Relaxed point defects in HgMo7N28Si14 (P-6)

Each is one defect in a periodic cell, named by the atoms that it adds and removes. Nearby atoms may have rearranged, and its site needn't be the most stable one. Unless it was free, the lattice is the bulk crystal's, which may come from another functional.

Mo in place of one Si atom (Hg3Mo22N84Si41, charge -3, atomic moments summing to 0.8 μB), loosely relaxed in r2SCAN+rVV10:
150
Lattice="0 0 13.04 11.4683 6.6212 0 0 13.2425 0" pbc="T T T"
Mo 1.619 4.727 0
Mo 1.091 7.564 0.005
Mo 8.194 10.409 0.004
Mo 10.396 12.272 0.018
Mo 7.648 13.238 -0.001
N 0.528 1.571 1.23
N 2.737 3.483 1.234
N 0.019 4.391 1.216
N 4.934 5.371 1.221
N 9.814 6.287 1.217
N 7.101 7.249 1.222
N 4.376 8.209 1.233
N 9.279 9.146 1.249
N 1.634 9.156 1.24
N 6.546 10.095 1.239
N 3.816 11.045 1.239
N 1.081 11.985 1.233
N 5.995 12.936 1.236
N 3.267 13.883 1.238
N 8.184 14.819 1.237
N 5.457 15.772 1.231
N 10.365 16.709 1.228
N 7.642 17.651 1.219
N 2.185 6.312 1.252
N 8.739 11.976 1.26
N 10.927 13.868 1.259
Si 0.458 1.668 3
Si 2.65 3.562 3.008
Si 4.938 5.392 2.957
Si 2.173 6.323 3.011
Si 9.791 6.279 2.953
Si 7.097 7.261 2.958
Si 4.372 8.224 2.971
Si 1.63 9.158 2.984
Si 9.278 9.164 3.009
Si 6.551 10.107 2.983
Si 3.804 11.064 2.977
Si 1.067 12.015 2.973
Si 8.755 11.951 3.015
Si 5.983 12.943 2.974
Si 10.951 13.843 3.013
Si 3.229 13.923 2.983
Si 8.188 14.806 2.973
Si 5.425 15.781 2.969
Si 10.37 16.706 2.964
Si 7.631 17.641 2.953
N 8.156 5.966 3.449
N 3.8 2.242 3.464
N 6.006 4.105 3.454
N 3.354 5.129 3.468
N 5.472 6.966 3.456
N 10.275 7.812 3.463
N 2.754 7.935 3.46
N 7.603 8.818 3.459
N 4.904 9.806 3.47
N 2.167 10.75 3.469
N 7.06 11.693 3.467
N 4.337 12.646 3.467
N 1.598 13.584 3.454
N 9.278 13.562 3.468
N 6.535 14.521 3.463
N 11.458 15.477 3.466
N 8.727 16.391 3.457
N 10.899 18.281 3.453
N 0.61 6.139 3.606
N 9.665 10.683 3.609
Mo 0.382 3.96 3.86
N 0.848 3.418 5.392
Hg 0.237 0.746 6.478
Hg 1.962 6.103 6.51
Hg 10.166 12.292 6.485
N 3.819 2.207 9.544
N 1.089 3.153 9.544
N 6.003 4.1 9.538
N 8.187 5.991 9.535
N 5.458 6.94 9.541
N 7.642 8.833 9.545
N 4.914 9.779 9.547
N 2.182 10.72 9.547
N 4.367 12.614 9.549
N 6.551 14.506 9.546
N 8.735 16.393 9.541
N 10.919 18.284 9.546
N 3.274 5.045 9.558
N 0.543 5.993 9.567
N 2.73 7.887 9.557
N 10.368 7.886 9.561
N 9.824 10.72 9.557
N 7.1 11.67 9.553
N 1.639 13.557 9.56
N 9.283 13.56 9.571
N 11.467 15.445 9.552
Si 7.642 4.414 10.041
Si 4.91 5.363 10.049
Si 9.827 6.307 10.045
Si 7.097 7.256 10.045
Si 5.455 15.767 10.049
Si 10.375 16.707 10.05
Si 0.543 1.58 10.054
Si 2.724 3.469 10.056
Si 2.182 6.308 10.06
Si 4.366 8.201 10.053
Si 1.636 9.143 10.058
Si 9.28 9.147 10.066
Si 6.553 10.094 10.057
Si 3.819 11.038 10.055
Si 11.466 11.034 10.051
Si 1.089 11.983 10.051
Si 8.739 11.981 10.07
Si 6.007 12.929 10.057
Si 3.273 13.876 10.057
Si 10.922 13.87 10.073
Si 8.19 14.818 10.058
N 0.543 1.581 11.779
N 2.724 3.47 11.78
N -0.001 4.412 11.772
N 4.915 5.367 11.773
N 2.181 6.313 11.788
N 9.823 6.303 11.77
N 7.1 7.259 11.77
N 4.368 8.205 11.78
N 1.635 9.145 11.785
N 9.277 9.152 11.788
N 6.553 10.097 11.783
N 3.818 11.041 11.782
N 1.089 11.981 11.778
N 8.744 11.978 11.796
N 6.005 12.93 11.783
N 3.272 13.879 11.783
N 10.925 13.865 11.798
N 8.188 14.814 11.783
N 5.456 15.766 11.774
N 10.374 16.699 11.775
N 7.642 17.651 11.765
Mo 2.175 1.901 13.037
Mo 4.364 3.791 13.024
Mo 6.556 5.677 13.013
Mo 3.82 6.626 13.032
Mo 11.459 6.623 13.022
Mo 8.739 7.57 13.026
Mo 6.008 8.519 13.026
Mo 3.273 9.463 13.032
Mo 10.927 9.476 13.038
Mo 0.54 10.406 13.028
Mo 5.458 11.356 13.033
Mo 2.723 12.304 13.032
Mo 4.907 14.194 13.03
Mo 9.827 15.123 13.036
Mo 7.095 16.077 13.022
Mo 9.28 17.964 13.013

Mo in place of one N atom (Hg3Mo22N83Si42, charge +1), relaxed in r2SCAN+rVV10:
150
Lattice="0 0 13.04 11.4683 6.6212 0 0 13.2425 0" pbc="T T T"
Mo 2.179 1.877 0.016
Mo 6.549 5.659 0.008
Mo 3.816 6.606 0.009
Mo 1.091 7.555 0.004
Mo 8.73 7.552 0.001
Mo 6 8.497 0.003
Mo 3.272 9.452 0.006
Mo 0.548 10.396 0.004
Mo 5.455 11.336 0.001
Mo 2.73 12.302 0.035
Mo 4.906 14.176 0.013
Mo 9.276 17.958 0.006
Mo 11.461 19.851 0.004
N 0.529 1.559 1.243
N 2.721 3.454 1.24
N 4.905 5.331 1.247
N 9.275 9.131 1.244
N 6.548 10.073 1.247
N 11.444 11.038 1.227
N 8.728 11.974 1.235
N 6.004 12.906 1.238
N 10.92 13.862 1.238
N 8.21 14.808 1.223
N 5.457 15.749 1.235
N 10.376 16.698 1.245
N 2.185 6.281 1.268
N 9.821 6.29 1.251
N 7.093 7.233 1.252
N 4.362 8.183 1.253
N 1.638 9.133 1.253
N 3.823 11.026 1.258
N 1.085 11.974 1.259
N 3.289 13.914 1.329
N 7.628 17.632 1.266
Si 2.626 3.441 2.947
Si 5.525 15.676 2.94
Si 0.508 1.553 2.977
Si 4.907 5.335 2.961
Si 2.169 6.294 3.012
Si 9.819 6.283 2.989
Si 7.09 7.226 2.989
Si 4.361 8.181 2.99
Si 1.639 9.138 2.991
Si 9.262 9.124 2.982
Si 6.543 10.063 2.985
Si 3.819 11.033 2.995
Si 11.406 11.038 2.957
Si 1.094 11.981 2.996
Si 8.72 11.967 2.973
Si 6.013 12.889 2.971
Si 10.932 13.861 2.976
Si 8.243 14.786 2.952
Si 10.385 16.699 2.984
Si 7.655 17.628 3.01
Si 3.306 13.973 3.139
N 0.979 3.15 3.431
N 6.64 14.432 3.425
N 5.998 4.071 3.512
N 3.271 5.02 3.518
N 0.532 5.97 3.48
N 8.182 5.966 3.492
N 5.448 6.905 3.48
N 2.724 7.869 3.492
N 10.346 7.86 3.483
N 0.003 8.814 3.478
N 7.629 8.801 3.481
N 4.906 9.756 3.484
N 2.182 10.715 3.489
N 9.79 10.707 3.473
N 7.093 11.634 3.478
N 4.382 12.6 3.504
N 9.307 13.529 3.469
N 1.615 13.56 3.507
N 8.749 16.367 3.481
N 10.919 18.274 3.483
Mo 4.091 2.962 4.659
Hg 2.033 2.272 6.421
Hg 5.205 14.294 6.382
Hg 4.832 4.443 6.878
N 1.089 3.138 9.546
N 9.279 13.547 9.549
N 6.544 14.492 9.545
N 5.995 4.092 9.555
N 3.276 5.032 9.56
N 0.543 5.978 9.551
N 8.186 5.98 9.558
N 5.452 6.922 9.561
N 2.725 7.871 9.561
N 10.372 7.872 9.559
N 7.637 8.816 9.559
N 4.905 9.765 9.567
N 2.179 10.712 9.566
N 9.823 10.707 9.55
N 7.089 11.656 9.553
N 4.361 12.606 9.56
N 1.636 13.551 9.561
N 3.817 15.438 9.56
N 11.465 15.441 9.557
N 8.733 16.388 9.553
N 10.921 18.281 9.564
Si 11.458 11.026 10.048
Si 8.731 11.97 10.047
Si 10.919 13.864 10.047
Si 8.192 14.809 10.047
Si 0.537 1.563 10.068
Si 2.722 3.455 10.071
Si 4.908 5.358 10.09
Si 2.174 6.3 10.06
Si 9.826 6.295 10.059
Si 7.095 7.242 10.061
Si 4.36 8.19 10.063
Si 1.632 9.135 10.059
Si 9.276 9.132 10.054
Si 6.545 10.078 10.057
Si 3.814 11.025 10.068
Si 1.089 11.97 10.068
Si 6.002 12.912 10.064
Si 3.269 13.859 10.078
Si 5.456 15.748 10.071
Si 10.375 16.703 10.054
Si 7.65 17.649 10.061
N 0.544 1.563 11.797
N 2.72 3.453 11.796
N 4.909 5.344 11.806
N 2.183 6.293 11.795
N 9.823 6.291 11.795
N 7.091 7.233 11.795
N 4.361 8.183 11.798
N 1.638 9.134 11.796
N 9.275 9.128 11.789
N 6.544 10.074 11.792
N 3.812 11.037 11.804
N 11.463 11.023 11.781
N 1.098 11.978 11.805
N 8.728 11.969 11.781
N 5.994 12.916 11.793
N 3.271 13.865 11.812
N 10.926 13.865 11.783
N 8.189 14.81 11.779
N 5.456 15.751 11.794
N 10.377 16.708 11.791
N 7.636 17.644 11.794
Mo 4.36 3.766 13.038
Mo 1.627 4.72 13.037
Mo 10.91 9.447 13.034
Mo 8.184 10.392 13.035
Mo 10.367 12.289 13.024
Mo 7.64 13.231 13.027
Mo 9.835 15.126 13.026
Mo 7.101 16.065 13.034

Mo in place of one N atom (Hg3Mo22N83Si42, charge -1, atomic moments summing to 1.6 μB), loosely relaxed in r2SCAN+rVV10:
150
Lattice="0 0 13.04 11.4683 6.6212 0 0 13.2425 0" pbc="T T T"
Mo 2.194 1.896 0.042
Mo 4.366 3.781 0.037
Mo 1.64 4.729 0.012
Mo 10.925 9.464 0
Mo 2.736 12.3 0.018
Mo 4.913 14.19 0.039
Mo 7.093 16.08 0.018
N 4.926 5.372 1.243
N 2.17 6.331 1.221
N 9.837 6.306 1.238
N 7.106 7.253 1.242
N 4.367 8.191 1.233
N 1.633 9.143 1.222
N 9.286 9.147 1.243
N 6.555 10.085 1.242
N 3.819 11.006 1.23
N 11.455 11.053 1.237
N 1.086 11.966 1.234
N 8.737 11.986 1.236
N 6.017 12.915 1.249
N 10.922 13.88 1.223
N 8.212 14.821 1.231
N 10.38 16.71 1.226
N 7.662 17.663 1.239
N 0.542 1.578 1.252
N 2.731 3.476 1.303
N 3.286 13.878 1.309
N 5.449 15.761 1.306
Si 0.562 1.582 2.996
Si 7.66 4.424 2.976
Si 4.923 5.364 2.986
Si 2.178 6.35 2.952
Si 9.842 6.312 2.978
Si 7.11 7.252 2.982
Si 4.373 8.181 2.972
Si 9.291 9.146 2.984
Si 1.633 9.154 2.959
Si 6.556 10.082 2.982
Si 3.83 10.991 2.963
Si 11.445 11.051 2.974
Si 1.082 11.968 2.97
Si 8.73 11.985 2.975
Si 6.006 12.914 2.996
Si 10.927 13.876 2.96
Si 8.212 14.811 2.964
Si 10.373 16.708 2.963
Si 2.74 3.496 3.103
Si 3.32 13.884 3.117
Si 5.421 15.739 3.103
N 3.278 5.167 3.434
N 1.012 3.181 3.473
N 6.052 4.144 3.471
N 0.545 6.008 3.457
N 8.212 6 3.472
N 5.478 6.945 3.474
N 2.724 7.915 3.461
N 10.375 7.884 3.477
N 7.654 8.826 3.475
N 4.924 9.739 3.469
N 2.181 10.711 3.459
N 9.812 10.732 3.472
N 7.109 11.649 3.477
N 4.4 12.502 3.453
N 1.586 13.512 3.466
N 9.305 13.553 3.462
N 6.625 14.463 3.457
N 11.467 15.452 3.455
N 8.746 16.392 3.462
N 10.911 18.272 3.466
Mo 3.726 2.249 4.759
Hg 5.823 15.011 6.606
Hg 2.961 4.15 6.674
Hg 2.529 13.751 6.654
N 0.548 5.99 9.542
N 2.732 7.879 9.542
N 0 8.83 9.533
N 2.186 10.725 9.543
N 9.278 13.561 9.544
N 8.736 16.396 9.545
N 10.928 18.292 9.547
N 3.823 2.207 9.595
N 1.099 3.154 9.569
N 6.005 4.094 9.568
N 3.278 5.041 9.577
N 8.195 5.989 9.554
N 5.463 6.931 9.553
N 10.384 7.886 9.558
N 7.647 8.829 9.551
N 4.914 9.775 9.55
N 9.831 10.723 9.551
N 7.094 11.67 9.554
N 4.366 12.619 9.569
N 1.644 13.562 9.581
N 6.549 14.507 9.578
Si 4.37 8.196 10.049
Si 1.639 9.144 10.037
Si 10.921 13.875 10.038
Si 10.377 16.712 10.041
Si 0.547 1.582 10.08
Si 2.73 3.466 10.1
Si 0 4.417 10.06
Si 4.92 5.359 10.075
Si 2.182 6.309 10.06
Si 9.834 6.308 10.055
Si 7.103 7.251 10.055
Si 9.286 9.146 10.056
Si 6.553 10.09 10.054
Si 3.822 11.036 10.059
Si 1.094 11.979 10.066
Si 8.735 11.984 10.052
Si 6.005 12.926 10.076
Si 3.281 13.875 10.104
Si 8.193 14.822 10.062
Si 5.46 15.768 10.099
Si 7.647 17.656 10.061
N 0.559 1.583 11.806
N 2.735 3.466 11.824
N 0.005 4.416 11.788
N 4.917 5.35 11.8
N 2.184 6.3 11.784
N 9.837 6.311 11.784
N 7.104 7.251 11.784
N 4.373 8.193 11.778
N 1.639 9.146 11.765
N 9.288 9.146 11.786
N 6.554 10.089 11.784
N 3.821 11.041 11.787
N 1.102 11.988 11.791
N 8.733 11.983 11.781
N 6 12.932 11.802
N 3.281 13.879 11.828
N 10.918 13.874 11.766
N 8.183 14.826 11.788
N 5.455 15.764 11.825
N 10.377 16.716 11.77
N 7.643 17.651 11.79
Mo 0.006 0.003 13.038
Mo 6.559 5.675 13.036
Mo 3.823 6.619 13.029
Mo 1.087 7.572 13.012
Mo 8.742 7.569 13.034
Mo 6.01 8.511 13.031
Mo 3.276 9.454 13.019
Mo 0.548 10.404 13.018
Mo 8.193 10.405 13.033
Mo 5.461 11.346 13.037
Mo 10.373 12.301 13.023
Mo 7.644 13.245 13.034
Mo 9.831 15.139 13.017
Mo 9.288 17.974 13.026

Mo in place of one N atom (Hg3Mo22N83Si42, charge -3), relaxed in r2SCAN+rVV10:
150
Lattice="0 0 13.04 11.4683 6.6212 0 0 13.2425 0" pbc="T T T"
Mo 1.641 4.722 0.023
Mo 2.734 12.3 0.023
Mo 7.092 16.08 0.023
Mo 2.195 1.895 0.064
Mo 4.366 3.772 0.064
Mo 4.907 14.197 0.064
N 0.529 1.577 1.25
N 2.168 6.331 1.22
N 9.841 6.306 1.231
N 7.106 7.252 1.241
N 4.364 8.189 1.231
N 1.631 9.138 1.212
N 9.281 9.149 1.24
N 6.551 10.084 1.24
N 3.818 11 1.227
N 11.441 11.058 1.227
N 1.078 11.954 1.219
N 8.733 11.99 1.231
N 10.922 13.881 1.212
N 8.222 14.82 1.22
N 10.384 16.706 1.212
N 7.679 17.668 1.227
N 2.73 3.469 1.342
N 4.925 5.375 1.25
N 6.015 12.911 1.25
N 3.277 13.871 1.34
N 5.462 15.766 1.342
Si 1.634 9.15 2.948
Si 10.931 13.872 2.947
Si 10.371 16.702 2.948
Si 0.555 1.588 3.002
Si 7.678 4.438 2.964
Si 4.921 5.346 3.001
Si 2.181 6.336 2.954
Si 9.85 6.319 2.972
Si 7.106 7.248 2.983
Si 4.371 8.173 2.972
Si 9.284 9.151 2.983
Si 6.547 10.086 2.982
Si 3.827 10.995 2.964
Si 11.43 11.051 2.964
Si 1.067 11.961 2.953
Si 8.716 11.991 2.972
Si 5.991 12.93 3.002
Si 8.22 14.807 2.953
Si 2.752 3.441 3.232
Si 3.287 13.904 3.231
Si 5.427 15.758 3.234
N 3.275 5.175 3.442
N 0.54 6.008 3.445
N 0 8.827 3.443
N 2.172 10.705 3.445
N 1.526 13.489 3.442
N 6.668 14.441 3.443
N 8.755 16.391 3.446
N 0.964 3.188 3.455
N 6.101 4.192 3.456
N 8.228 6.013 3.467
N 5.476 6.948 3.476
N 2.718 7.914 3.455
N 10.359 7.89 3.477
N 7.646 8.828 3.473
N 4.917 9.731 3.467
N 9.792 10.74 3.467
N 7.102 11.648 3.475
N 4.402 12.484 3.455
N 9.318 13.552 3.455
N 10.9 18.259 3.454
Mo 3.822 15.447 4.785
Hg 1.949 1.242 6.569
Hg 3.925 4.308 6.567
Hg 5.59 14.313 6.572
N 0.546 5.989 9.538
N 8.195 5.989 9.547
N 2.732 7.874 9.536
N 0 8.828 9.52
N 7.645 8.828 9.546
N 4.912 9.772 9.547
N 2.185 10.721 9.537
N 9.83 10.724 9.547
N 9.276 13.561 9.536
N 8.736 16.396 9.538
N 10.929 18.292 9.536
N 3.822 2.207 9.617
N 1.1 3.156 9.582
N 6.006 4.09 9.582
N 3.276 5.036 9.591
N 5.462 6.926 9.554
N 10.384 7.889 9.554
N 7.09 11.67 9.553
N 4.362 12.617 9.582
N 1.645 13.561 9.591
N 6.547 14.508 9.591
Si 1.639 9.141 10.033
Si 10.92 13.873 10.033
Si 10.377 16.713 10.033
Si 0.552 1.582 10.084
Si 2.731 3.464 10.114
Si 0.002 4.415 10.062
Si 4.917 5.352 10.084
Si 2.182 6.301 10.062
Si 9.835 6.309 10.051
Si 7.101 7.249 10.056
Si 4.369 8.191 10.051
Si 9.285 9.146 10.056
Si 6.55 10.089 10.056
Si 3.82 11.036 10.062
Si 1.097 11.981 10.062
Si 8.732 11.984 10.051
Si 5.999 12.929 10.084
Si 3.28 13.875 10.115
Si 8.189 14.823 10.062
Si 5.457 15.766 10.114
Si 7.646 17.654 10.063
N 0.561 1.585 11.807
N 2.736 3.461 11.841
N 0.005 4.416 11.786
N 4.915 5.343 11.807
N 2.183 6.294 11.783
N 9.836 6.314 11.774
N 7.103 7.251 11.781
N 4.373 8.189 11.774
N 1.641 9.139 11.755
N 9.283 9.146 11.781
N 6.551 10.087 11.781
N 3.82 11.039 11.785
N 1.103 11.986 11.782
N 8.728 11.983 11.774
N 5.993 12.936 11.807
N 3.281 13.881 11.842
N 10.918 13.873 11.755
N 8.182 14.827 11.783
N 5.452 15.764 11.841
N 10.379 16.715 11.755
N 7.644 17.652 11.786
Mo 0.006 0.003 13.029
Mo 6.558 5.674 13.036
Mo 3.822 6.614 13.03
Mo 1.087 7.566 13.004
Mo 8.742 7.569 13.03
Mo 6.008 8.508 13.03
Mo 3.274 9.451 13.014
Mo 10.922 9.464 13.035
Mo 0.55 10.4 13.005
Mo 8.188 10.407 13.03
Mo 5.458 11.347 13.036
Mo 10.369 12.302 13.014
Mo 7.64 13.246 13.03
Mo 9.833 15.139 13.005
Mo 9.292 17.974 13.015

Mo in place of one N atom (Hg3Mo22N83Si42, charge -2, atomic moments summing to 0.8 μB), loosely relaxed in r2SCAN+rVV10:
150
Lattice="0 0 13.04 11.4683 6.6212 0 0 13.2425 0" pbc="T T T"
Mo 4.36 3.78 0.05
Mo 1.636 4.727 0.019
Mo 5.452 11.348 0
Mo 2.728 12.302 0.018
Mo 7.084 16.081 0.022
Mo 2.187 1.894 0.052
Mo 4.901 14.192 0.051
N 0.526 1.579 1.247
N 4.919 5.376 1.249
N 2.162 6.333 1.222
N 9.834 6.308 1.233
N 7.1 7.255 1.242
N 4.359 8.191 1.234
N 1.625 9.142 1.217
N 9.277 9.149 1.243
N 6.547 10.087 1.244
N 3.809 11.003 1.228
N 11.445 11.053 1.236
N 1.074 11.959 1.223
N 8.73 11.987 1.237
N 10.916 13.88 1.22
N 8.209 14.823 1.229
N 10.375 16.709 1.219
N 7.668 17.667 1.231
N 2.727 3.475 1.323
N 6.009 12.917 1.254
N 3.273 13.87 1.325
N 5.441 15.765 1.322
Si 0.549 1.582 2.992
Si 7.664 4.433 2.967
Si 4.923 5.358 2.998
Si 2.173 6.347 2.954
Si 9.841 6.317 2.974
Si 7.104 7.253 2.983
Si 4.367 8.178 2.973
Si 1.626 9.154 2.954
Si 9.281 9.151 2.984
Si 6.545 10.089 2.985
Si 3.821 10.988 2.961
Si 11.441 11.045 2.974
Si 1.064 11.967 2.957
Si 8.72 11.989 2.977
Si 5.992 12.931 3.004
Si 10.921 13.873 2.956
Si 8.205 14.814 2.963
Si 10.365 16.705 2.955
Si 2.761 3.484 3.161
Si 3.3 13.878 3.177
Si 5.385 15.755 3.162
N 3.274 5.179 3.442
N 1.541 13.501 3.446
N 0.998 3.176 3.466
N 6.075 4.168 3.455
N 0.538 6.006 3.454
N 8.215 6.009 3.468
N 5.473 6.949 3.477
N 2.715 7.918 3.459
N 10.359 7.889 3.475
N 7.644 8.831 3.475
N 4.914 9.734 3.47
N 2.168 10.71 3.451
N 9.802 10.735 3.472
N 7.1 11.654 3.478
N 4.399 12.482 3.455
N 9.303 13.555 3.46
N 6.631 14.467 3.457
N 11.461 15.45 3.45
N 8.745 16.395 3.455
N 10.897 18.264 3.459
Mo 3.751 2.198 4.77
Hg 5.996 15.389 6.503
Hg 3.181 13.369 6.567
Hg 3.152 4.119 6.651
N 0.541 5.991 9.542
N 2.726 7.878 9.54
N 7.64 8.83 9.55
N 4.907 9.774 9.55
N 2.181 10.724 9.54
N 9.271 13.562 9.543
N 11.462 15.451 9.527
N 8.728 16.396 9.543
N 10.921 18.292 9.541
N 3.817 2.209 9.607
N 1.093 3.157 9.574
N 5.998 4.094 9.577
N 3.272 5.042 9.586
N 8.188 5.99 9.55
N 5.457 6.93 9.554
N 10.377 7.889 9.555
N 9.825 10.725 9.551
N 7.087 11.671 9.557
N 4.361 12.616 9.584
N 1.637 13.565 9.579
N 6.54 14.506 9.588
Si 1.633 9.145 10.036
Si 10.914 13.875 10.038
Si 10.37 16.714 10.037
Si 0.544 1.582 10.079
Si 2.725 3.466 10.106
Si 7.64 4.414 10.062
Si 4.913 5.358 10.083
Si 2.176 6.307 10.064
Si 9.828 6.31 10.052
Si 7.096 7.252 10.056
Si 4.364 8.194 10.052
Si 9.28 9.148 10.057
Si 6.546 10.091 10.058
Si 3.816 11.036 10.065
Si 11.464 11.038 10.062
Si 1.089 11.985 10.058
Si 8.728 11.985 10.054
Si 5.998 12.929 10.085
Si 3.271 13.877 10.103
Si 8.183 14.823 10.063
Si 5.452 15.766 10.106
N 0.553 1.586 11.804
N 2.729 3.464 11.833
N 0 4.417 11.789
N 7.637 4.41 11.789
N 4.91 5.35 11.806
N 2.177 6.299 11.786
N 9.829 6.314 11.778
N 7.096 7.253 11.784
N 4.367 8.192 11.777
N 1.634 9.143 11.76
N 9.279 9.148 11.784
N 6.546 10.091 11.785
N 3.815 11.039 11.789
N 1.096 11.987 11.783
N 8.725 11.984 11.781
N 5.992 12.934 11.81
N 3.273 13.881 11.832
N 10.911 13.873 11.763
N 8.175 14.826 11.788
N 5.445 15.765 11.834
N 10.37 16.714 11.762
Mo 0 0.003 13.03
Mo 6.553 5.676 13.038
Mo 3.816 6.618 13.032
Mo 1.08 7.57 13.01
Mo 8.735 7.571 13.032
Mo 6.003 8.512 13.033
Mo 3.268 9.452 13.017
Mo 10.917 9.465 13.037
Mo 0.541 10.402 13.009
Mo 8.184 10.407 13.034
Mo 10.366 12.301 13.022
Mo 7.636 13.247 13.037
Mo 9.825 15.139 13.013
Mo 9.284 17.975 13.019

Si in place of one Hg atom (Hg2Mo21N84Si43, charge +2), loosely relaxed in r2SCAN+rVV10:
150
Lattice="0 0 13.04 11.4683 6.6212 0 0 13.2425 0" pbc="T T T"
Mo 2.19 1.892 0.007
Mo 8.734 7.573 0.008
Mo 10.923 9.467 0.006
Mo 0.548 10.402 0.005
Mo 2.738 12.299 0.006
Mo 9.282 17.968 0.007
Mo 0.004 13.243 0.054
N 2.735 3.468 1.239
N -0.001 4.423 1.236
N 4.917 5.361 1.231
N 2.184 6.306 1.232
N 7.099 7.255 1.238
N 4.373 8.197 1.232
N 1.64 9.144 1.239
N 9.283 9.152 1.236
N 6.563 10.091 1.222
N 3.832 11.037 1.236
N 8.739 11.981 1.214
N 6.008 12.93 1.213
N 3.287 13.875 1.237
N 10.922 13.88 1.221
N 8.194 14.819 1.214
N 5.461 15.76 1.221
N 10.375 16.705 1.236
N 7.644 17.651 1.237
N 0.551 1.588 1.267
N 9.822 6.306 1.266
N 1.102 11.974 1.267
Si 0.549 1.581 3.005
Si 2.732 3.47 2.981
Si 0.002 4.421 2.98
Si 7.643 4.412 2.981
Si 4.916 5.36 2.973
Si 2.186 6.308 2.973
Si 9.828 6.305 3.004
Si 7.1 7.252 2.981
Si 4.373 8.198 2.973
Si 1.642 9.143 2.981
Si 9.283 9.148 2.982
Si 6.557 10.089 2.966
Si 3.829 11.035 2.98
Si 1.098 11.979 3.005
Si 8.74 11.982 2.957
Si 6.01 12.928 2.957
Si 3.282 13.874 2.982
Si 10.925 13.876 2.964
Si 8.193 14.819 2.957
Si 5.461 15.765 2.965
Si 10.376 16.708 2.982
N 7.102 11.667 3.44
N 9.285 13.559 3.44
N 6.556 14.504 3.44
N 3.825 2.208 3.464
N 1.093 3.161 3.48
N 6.005 4.096 3.461
N 3.278 5.046 3.459
N 0.547 5.997 3.461
N 8.187 5.988 3.48
N 5.462 6.935 3.458
N 2.734 7.883 3.458
N 10.374 7.886 3.486
N 0.002 8.828 3.464
N 7.647 8.829 3.465
N 4.922 9.773 3.461
N 2.193 10.716 3.48
N 9.83 10.725 3.461
N 4.376 12.613 3.462
N 1.644 13.56 3.488
N 8.737 16.392 3.462
N 10.924 18.283 3.487
Hg 3.823 6.626 6.498
Hg 7.65 13.245 6.475
Si 0.001 0.002 8.041
N 3.814 2.208 9.526
N 6.007 4.102 9.541
N 0.551 5.993 9.54
N 10.443 7.806 9.495
N 0.008 8.84 9.526
N 7.652 8.82 9.526
N 4.915 9.773 9.541
N 9.841 10.716 9.522
N 7.101 11.663 9.535
N 4.362 12.608 9.521
N 1.541 13.539 9.492
N 9.29 13.561 9.536
N 6.552 14.507 9.536
N 8.74 16.407 9.522
N 10.957 18.385 9.495
N 1.09 3.144 9.565
N 3.278 5.043 9.555
N 8.204 5.994 9.565
N 5.465 6.938 9.555
N 2.731 7.885 9.555
N 2.179 10.729 9.565
Si 0 4.432 10.049
Si 4.916 5.362 10.047
Si 2.188 6.307 10.046
Si 4.37 8.198 10.047
Si 9.266 9.169 10.021
Si 6.554 10.092 10.033
Si 8.738 11.986 10.026
Si 6.014 12.929 10.027
Si 3.308 13.878 10.02
Si 10.925 13.874 10.034
Si 8.192 14.817 10.027
Si 5.464 15.767 10.033
Si 10.368 16.685 10.021
Si 7.635 17.648 10.049
Si 2.743 3.478 10.055
Si 7.088 7.258 10.056
Si 1.643 9.131 10.056
Si 3.839 11.031 10.05
Si 0.568 1.633 10.175
Si 9.772 6.295 10.18
Si 1.135 11.938 10.177
N 9.316 9.112 11.747
N 3.236 13.865 11.747
N 10.392 16.753 11.748
N 0.541 1.559 11.838
N 2.73 3.462 11.784
N 0.003 4.412 11.78
N 7.652 4.418 11.78
N 4.919 5.362 11.781
N 2.185 6.305 11.78
N 9.853 6.312 11.842
N 7.108 7.253 11.785
N 4.371 8.198 11.781
N 1.638 9.151 11.785
N 6.559 10.083 11.766
N 3.82 11.039 11.781
N 1.081 11.998 11.84
N 8.746 11.979 11.761
N 6.003 12.925 11.762
N 10.931 13.881 11.767
N 8.193 14.827 11.761
N 5.455 15.769 11.767
Mo 4.371 3.786 13.026
Mo 1.642 4.73 13.029
Mo 6.555 5.674 13.03
Mo 3.821 6.621 13.026
Mo 1.098 7.569 13.027
Mo 6.008 8.517 13.024
Mo 3.283 9.457 13.031
Mo 8.198 10.403 13.008
Mo 5.468 11.347 13.018
Mo 10.378 12.303 13.018
Mo 7.648 13.242 13.007
Mo 4.912 14.189 13.008
Mo 9.831 15.139 13.01
Mo 7.098 16.081 13.018
